Relaxed structures: RbInP

Films of RbInP with (010) faces were cut to different thicknesses. Each has the bulk's composition, and bare surfaces. Indices refer to the conventional cell of the ordered crystal (C2/m). The in-plane lattice was held at the bulk's, and all atoms relaxed.

RbInP (C2/m), relaxed in HSE06:
{"group": "C2/m", "cell": {"a": 11.337, "b": 4.191, "c": 8.54, "beta": 120.17}, "sites": [["In", "4i", 0.1471, 0.5, 0.0465], ["P", "4i", 0.2039, 0.5, 0.7773], ["Rb", "4i", 0.0695, 0, 0.362]]}

RbInP (C2/m), relaxed in r2SCAN+rVV10+SOC:
{"group": "C2/m", "cell": {"a": 11.317, "b": 4.171, "c": 8.391, "beta": 120.67}, "sites": [["In", "4i", 0.1467, 0.5, 0.0471], ["P", "4i", 0.2018, 0.5, 0.7722], ["Rb", "4i", 0.0715, 0, 0.3657]]}

The (010) surface of RbInP (C2/m), 4.2 Å film, relaxed in HSE06:
12
Lattice="10.2053 -0.0946 0 -2.3053 8.2249 0 0 0 15.0799" pbc="T T F"
Rb 6.166 2.138 5.848
Rb 1.734 5.992 5.848
In 0.937 1.061 6.965
In 6.963 7.069 6.965
P 3.405 0.735 7.076
P 4.495 7.395 7.076
P 0.545 3.33 8.004
P 7.355 4.8 8.004
In 3.013 3.004 8.115
In 4.887 5.127 8.115
Rb 7.989 1.832 9.232
Rb -0.089 6.298 9.232

The (010) surface of RbInP (C2/m), 4.2 Å film, relaxed in PBEsol:
12
Lattice="10.0388 0.0005 0 -2.1926 8.0771 0 0 0 15.0799" pbc="T T F"
Rb 6.129 2.235 5.849
Rb 1.718 5.843 5.849
P 3.414 0.761 6.967
In 0.929 1.057 6.973
In 6.917 7.021 6.973
P 4.432 7.316 6.967
In 2.994 2.982 8.107
P 0.509 3.277 8.113
P 7.337 4.8 8.113
In 4.853 5.095 8.107
Rb 7.833 1.805 9.231
Rb 0.013 6.273 9.231

The (010) surface of RbInP (C2/m), 4.2 Å film, relaxed in r2SCAN:
12
Lattice="10.1808 -0.0313 0 -2.2491 8.1839 0 0 0 15.0799" pbc="T T F"
Rb 6.219 2.232 5.829
Rb 1.713 5.921 5.829
P 3.407 0.803 6.884
P 4.524 7.349 6.884
In 0.925 1.068 7.008
In 7.007 7.085 7.008
In 3.041 3.009 8.072
In 4.89 5.144 8.072
P 0.559 3.273 8.196
P 7.373 4.88 8.196
Rb 7.928 1.813 9.251
Rb 0.004 6.339 9.251

The (010) surface of RbInP (C2/m), 4.2 Å film, relaxed in r2SCAN+rVV10+SOC:
12
Lattice="10.079 0.014 0 -2.1904 8.1 0 0 0 15.0799" pbc="T T F"
Rb 6.215 2.278 5.824
Rb 1.673 5.836 5.824
P 3.396 0.84 6.806
P 4.493 7.274 6.806
In 0.915 1.068 6.992
In 6.973 7.046 6.992
In 3.029 2.989 8.088
In 4.859 5.125 8.088
P 0.548 3.217 8.274
P 7.34 4.897 8.274
Rb 7.808 1.793 9.256
Rb 0.08 6.321 9.256

The (010) surface of RbInP (C2/m), 6.2 Å film, relaxed in HSE06:
18
Lattice="10.2053 -0.0946 0 -2.3053 8.2249 0 0 0 17.1598" pbc="T T F"
Rb 4.717 2.111 5.939
Rb 3.183 6.02 5.939
P 1.339 3.346 6.352
P 6.561 4.784 6.352
In 1.045 0.968 6.834
In 6.855 7.162 6.834
P 2.945 0.549 8.58
Rb 8.219 2.538 8.58
In 2.699 3.28 8.58
In 5.201 4.85 8.58
Rb -0.319 5.592 8.58
P 4.955 7.581 8.58
In 1.045 0.968 10.326
In 6.855 7.162 10.326
P 1.339 3.346 10.807
P 6.561 4.784 10.807
Rb 4.717 2.111 11.221
Rb 3.183 6.02 11.221

The (010) surface of RbInP (C2/m), 6.2 Å film, relaxed in PBEsol:
18
Lattice="10.0388 0.0005 0 -2.1926 8.0771 0 0 0 17.1598" pbc="T T F"
Rb 4.713 2.094 6.002
Rb 3.133 5.984 6.002
P 1.335 3.311 6.36
P 6.511 4.767 6.36
In 1.062 0.935 6.877
In 6.784 7.143 6.877
P 3.009 0.529 8.58
Rb 8.144 2.565 8.58
In 2.687 3.257 8.58
In 5.159 4.82 8.58
Rb -0.298 5.512 8.58
P 4.837 7.548 8.58
In 1.062 0.935 10.283
In 6.784 7.143 10.283
P 1.335 3.311 10.8
P 6.511 4.767 10.8
Rb 4.713 2.094 11.157
Rb 3.133 5.984 11.157

The (010) surface of RbInP (C2/m), 6.2 Å film, relaxed in r2SCAN:
18
Lattice="10.1808 -0.0313 0 -2.2491 8.1839 0 0 0 17.1598" pbc="T T F"
Rb 4.781 2.094 5.977
Rb 3.15 6.058 5.977
P 1.349 3.336 6.354
P 6.583 4.817 6.354
In 1.062 0.953 6.833
In 6.87 7.2 6.833
P 2.977 0.537 8.58
Rb 8.259 2.584 8.58
In 2.717 3.281 8.58
In 5.215 4.872 8.58
Rb -0.328 5.568 8.58
P 4.955 7.616 8.58
In 1.062 0.953 10.327
In 6.87 7.2 10.327
P 1.349 3.336 10.806
P 6.583 4.817 10.806
Rb 4.781 2.094 11.183
Rb 3.15 6.058 11.183

The (010) surface of RbInP (C2/m), 6.2 Å film, relaxed in r2SCAN+rVV10+SOC:
18
Lattice="10.079 0.014 0 -2.1904 8.1 0 0 0 17.1598" pbc="T T F"
Rb 4.791 2.069 6.009
Rb 3.098 6.045 6.009
P 1.342 3.311 6.36
P 6.547 4.803 6.36
In 1.068 0.934 6.848
In 6.821 7.18 6.848
P 2.994 0.519 8.58
Rb 8.209 2.601 8.58
In 2.709 3.261 8.58
In 5.18 4.853 8.58
Rb -0.32 5.513 8.58
P 4.895 7.595 8.58
In 1.068 0.934 10.312
In 6.821 7.18 10.312
P 1.342 3.311 10.799
P 6.547 4.803 10.799
Rb 4.791 2.069 11.151
Rb 3.098 6.045 11.151

The (010) surface of RbInP (C2/m), 8.3 Å film, relaxed in HSE06:
24
Lattice="10.2053 -0.0946 0 -2.3053 8.2249 0 0 0 19.2397" pbc="T T F"
Rb 4.691 2.114 5.994
Rb 3.209 6.016 5.994
P 1.36 3.362 6.454
P 6.54 4.769 6.454
In 1.094 0.957 6.936
In 6.806 7.173 6.936
Rb 8.417 2.455 8.309
Rb -0.517 5.675 8.309
P 3.011 0.567 8.594
P 4.889 7.563 8.594
In 2.712 3.27 8.69
In 5.188 4.86 8.69
In 1.238 0.795 10.549
In 6.662 7.335 10.549
P 0.939 3.498 10.646
P 6.961 4.632 10.646
Rb 5.738 1.515 10.93
Rb 2.162 6.615 10.93
In 2.856 3.108 12.304
In 5.044 5.022 12.304
P 2.59 0.703 12.786
P 5.31 7.427 12.786
Rb 9.464 1.856 13.246
Rb -1.564 6.274 13.246

The (010) surface of RbInP (C2/m), 8.3 Å film, relaxed in PBEsol:
24
Lattice="10.0388 0.0005 0 -2.1926 8.0771 0 0 0 19.2397" pbc="T T F"
Rb 4.675 2.097 6.073
Rb 3.172 5.98 6.073
P 1.355 3.349 6.482
P 6.491 4.729 6.482
In 1.1 0.94 6.953
In 6.747 7.137 6.953
Rb 8.331 2.481 8.345
Rb -0.485 5.596 8.345
P 3.025 0.556 8.605
P 4.821 7.521 8.605
In 2.698 3.249 8.716
In 5.148 4.829 8.716
In 1.225 0.79 10.523
In 6.621 7.288 10.523
P 0.898 3.483 10.635
P 6.948 4.595 10.635
Rb 5.631 1.558 10.895
Rb 2.215 6.52 10.895
In 2.824 3.098 12.287
In 5.023 4.979 12.287
P 2.568 0.69 12.757
P 5.279 7.388 12.757
Rb 9.287 1.942 13.167
Rb -1.441 6.135 13.167

The (010) surface of RbInP (C2/m), 8.3 Å film, relaxed in r2SCAN:
24
Lattice="10.1808 -0.0313 0 -2.2491 8.1839 0 0 0 19.2397" pbc="T T F"
Rb 4.747 2.097 6.021
Rb 3.184 6.055 6.021
P 1.363 3.368 6.443
P 6.568 4.784 6.443
In 1.101 0.957 6.906
In 6.831 7.195 6.906
Rb 8.445 2.497 8.342
Rb -0.514 5.656 8.342
P 3.007 0.57 8.593
P 4.925 7.583 8.593
In 2.726 3.279 8.677
In 5.206 4.874 8.677
In 1.24 0.797 10.563
P 0.959 3.507 10.647
P 6.973 4.646 10.647
In 6.692 7.355 10.563
Rb 5.701 1.548 10.898
Rb 2.23 6.605 10.898
In 2.865 3.119 12.334
In 5.066 5.034 12.334
P 2.602 0.708 12.796
P 5.329 7.445 12.796
Rb 9.399 1.948 13.219
Rb -1.468 6.205 13.219

The (010) surface of RbInP (C2/m), 8.3 Å film, relaxed in r2SCAN+rVV10+SOC:
24
Lattice="10.079 0.014 0 -2.1904 8.1 0 0 0 19.2397" pbc="T T F"
Rb 4.75 2.069 6.055
Rb 3.139 6.045 6.055
P 1.355 3.357 6.453
P 6.533 4.757 6.453
In 1.097 0.949 6.907
In 6.792 7.165 6.907
Rb 8.386 2.508 8.368
Rb -0.498 5.606 8.368
P 2.999 0.565 8.593
P 4.89 7.549 8.593
In 2.713 3.265 8.682
In 5.176 4.849 8.682
In 1.232 0.792 10.558
P 0.946 3.492 10.646
P 6.943 4.622 10.646
In 6.657 7.322 10.558
Rb 5.637 1.563 10.872
Rb 2.252 6.551 10.872
In 2.847 3.108 12.333
In 5.041 5.006 12.333
P 2.589 0.7 12.787
P 5.299 7.414 12.787
Rb 9.273 2.002 13.185
Rb -1.385 6.112 13.185

The (010) surface of RbInP (C2/m), 10.4 Å film, relaxed in HSE06:
30
Lattice="10.2053 -0.0946 0 -2.3053 8.2249 0 0 0 21.3196" pbc="T T F"
Rb 4.725 2.105 5.99
Rb 3.175 6.025 5.99
P 1.358 3.349 6.4
P 6.542 4.781 6.4
In 1.083 0.955 6.872
In 6.817 7.176 6.872
Rb 8.447 2.465 8.354
Rb -0.548 5.665 8.354
P 2.933 0.535 8.596
In 2.686 3.253 8.648
In 5.214 4.877 8.648
P 4.967 7.596 8.596
In 1.241 0.79 10.66
Rb 5.377 1.66 10.66
P 1.022 3.423 10.66
P 6.878 4.707 10.66
Rb 2.523 6.47 10.66
In 6.659 7.34 10.66
P 2.933 0.535 12.724
In 2.686 3.253 12.672
In 5.214 4.877 12.672
P 4.967 7.596 12.724
Rb 8.447 2.465 12.966
Rb -0.548 5.665 12.966
In 1.083 0.955 14.448
In 6.817 7.176 14.448
P 1.358 3.349 14.92
P 6.542 4.781 14.92
Rb 4.725 2.105 15.33
Rb 3.175 6.025 15.33

The (010) surface of RbInP (C2/m), 10.4 Å film, relaxed in PBEsol:
30
Lattice="10.0388 0.0005 0 -2.1926 8.0771 0 0 0 21.3196" pbc="T T F"
Rb 4.684 2.095 6.06
Rb 3.162 5.983 6.06
P 1.342 3.34 6.421
P 6.504 4.738 6.421
In 1.076 0.943 6.889
In 6.77 7.135 6.889
Rb 8.352 2.499 8.401
Rb -0.505 5.579 8.401
P 2.934 0.524 8.608
P 4.912 7.554 8.608
In 2.668 3.233 8.661
In 5.178 4.844 8.661
In 1.235 0.775 10.66
Rb 5.305 1.694 10.66
P 0.996 3.399 10.66
P 6.85 4.679 10.66
Rb 2.542 6.383 10.66
In 6.611 7.302 10.66
P 2.934 0.524 12.712
In 2.668 3.233 12.659
In 5.178 4.844 12.659
P 4.912 7.554 12.712
Rb 8.352 2.499 12.918
Rb -0.505 5.579 12.918
In 1.076 0.943 14.43
In 6.77 7.135 14.43
P 1.342 3.34 14.899
P 6.504 4.738 14.899
Rb 4.684 2.095 15.259
Rb 3.162 5.983 15.259

The (010) surface of RbInP (C2/m), 10.4 Å film, relaxed in r2SCAN:
30
Lattice="10.1808 -0.0313 0 -2.2491 8.1839 0 0 0 21.3196" pbc="T T F"
Rb 4.751 2.099 5.998
Rb 3.181 6.053 5.998
P 1.357 3.357 6.39
P 6.575 4.795 6.39
In 1.082 0.956 6.85
In 6.85 7.197 6.85
Rb 8.458 2.515 8.374
Rb -0.526 5.637 8.374
P 2.937 0.533 8.584
In 2.699 3.259 8.633
In 5.232 4.893 8.633
P 4.995 7.619 8.584
In 1.247 0.782 10.66
Rb 5.379 1.686 10.66
P 1.038 3.42 10.66
P 6.894 4.733 10.66
Rb 2.552 6.467 10.66
In 6.685 7.37 10.66
P 2.937 0.533 12.736
In 2.699 3.259 12.686
In 5.232 4.893 12.686
P 4.995 7.619 12.736
Rb 8.458 2.515 12.946
Rb -0.526 5.637 12.946
In 1.082 0.956 14.47
In 6.85 7.197 14.47
P 1.357 3.357 14.93
P 6.575 4.795 14.93
Rb 4.751 2.099 15.322
Rb 3.181 6.053 15.322

The (010) surface of RbInP (C2/m), 10.4 Å film, relaxed in r2SCAN+rVV10+SOC:
30
Lattice="10.079 0.014 0 -2.1904 8.1 0 0 0 21.3196" pbc="T T F"
Rb 4.731 2.08 6.028
Rb 3.158 6.034 6.028
P 1.344 3.347 6.403
P 6.545 4.767 6.403
In 1.071 0.951 6.864
In 6.818 7.163 6.864
Rb 8.391 2.531 8.408
Rb -0.502 5.583 8.408
P 2.931 0.527 8.588
In 2.689 3.246 8.64
In 5.2 4.868 8.64
P 4.957 7.587 8.588
In 1.245 0.77 10.66
Rb 5.34 1.696 10.66
P 1.029 3.397 10.66
P 6.86 4.717 10.66
Rb 2.548 6.418 10.66
In 6.644 7.345 10.66
P 2.931 0.527 12.732
In 2.689 3.246 12.68
In 5.2 4.868 12.68
P 4.957 7.587 12.732
Rb 8.391 2.531 12.912
Rb -0.502 5.583 12.912
In 1.071 0.951 14.456
In 6.818 7.163 14.456
P 1.344 3.347 14.916
P 6.545 4.767 14.916
Rb 4.731 2.08 15.292
Rb 3.158 6.034 15.292
